Relaxed surfaces of Hf3Ta2C5 (R-3m)

Miller indices refer to the conventional cell with roughly a = 3.2 Å, c = 39.5 Å. A slab's termination, or an adsorbate's site, needn't be the most stable one. Unless it was free, the lattice is the bulk crystal's, which may come from another functional.

A (1 0 -1 10) slab with H added as an adsorbate (C40HHf24Ta16), relaxed in r2SCAN with the first 40 atoms held:
81
Lattice="6.4462 0 0 0 16.147 0 0 0 21.931" pbc="T T F"
C 0 9.743 6.22
C 3.223 9.743 6.22
C 0 0.021 6.316
C 3.223 0.021 6.316
C 0 3.341 6.284
C 3.223 3.341 6.284
C 0 6.43 6.298
C 3.223 6.43 6.298
Hf 1.612 8.1 6.343
Hf 4.835 8.1 6.343
Hf 1.612 11.383 6.315
Hf 4.835 11.383 6.315
C 0 13.079 6.269
C 3.223 13.079 6.269
Hf 1.612 1.672 6.379
Hf 4.835 1.672 6.379
Ta 1.612 4.893 6.468
Ta 4.835 4.893 6.468
Ta 1.612 14.62 6.479
Ta 4.835 14.62 6.479
C 1.612 4.922 8.518
C 4.835 4.922 8.518
C 1.612 8.074 8.542
C 4.835 8.074 8.542
C 1.612 11.36 8.523
C 4.835 11.36 8.523
C 1.612 14.635 8.543
C 4.835 14.635 8.543
Ta 0 0.086 8.647
Ta 3.223 0.086 8.647
C 1.612 1.637 8.572
C 4.835 1.637 8.572
Hf 0 3.25 8.625
Hf 3.223 3.25 8.625
Ta 0 6.534 8.615
Ta 3.223 6.534 8.615
Hf 0 9.714 8.569
Hf 3.223 9.714 8.569
Hf 0 12.974 8.607
Hf 3.223 12.974 8.607
Ta 1.612 1.642 10.814
Ta 4.835 1.642 10.806
Hf 1.612 4.921 10.802
Hf 4.835 4.918 10.802
Ta 1.612 8.083 10.783
Ta 4.835 8.08 10.78
Hf 1.612 11.331 10.819
Hf 4.835 11.324 10.81
C 0.002 0.093 10.893
C 3.221 0.093 10.893
C 0.001 3.253 10.911
C 3.223 3.253 10.911
C 0 6.531 10.859
C 3.223 6.531 10.859
C 0.001 9.674 10.886
C 3.222 9.674 10.886
C 0.003 12.953 10.919
C 3.22 12.953 10.919
Hf 1.611 14.6 10.861
Hf 4.835 14.6 10.858
Ta 0.002 9.677 12.948
Ta 3.221 9.677 12.948
Ta 0.002 3.292 12.961
Ta 3.221 3.292 12.961
Hf 0 6.497 13.049
Hf 3.224 6.497 13.049
Hf 3.253 0.113 13.067
Hf 6.417 0.113 13.067
C 1.612 1.746 13.137
C 4.835 1.745 13.143
C 1.612 8.145 13.119
C 4.835 8.148 13.123
Hf 3.253 12.887 13.098
Hf 6.416 12.887 13.098
C 1.612 4.829 13.151
C 4.835 4.829 13.153
C 1.612 11.235 13.167
C 4.835 11.239 13.161
C 4.835 14.577 13.211
C 1.612 14.579 13.258
H 1.608 14.514 14.377
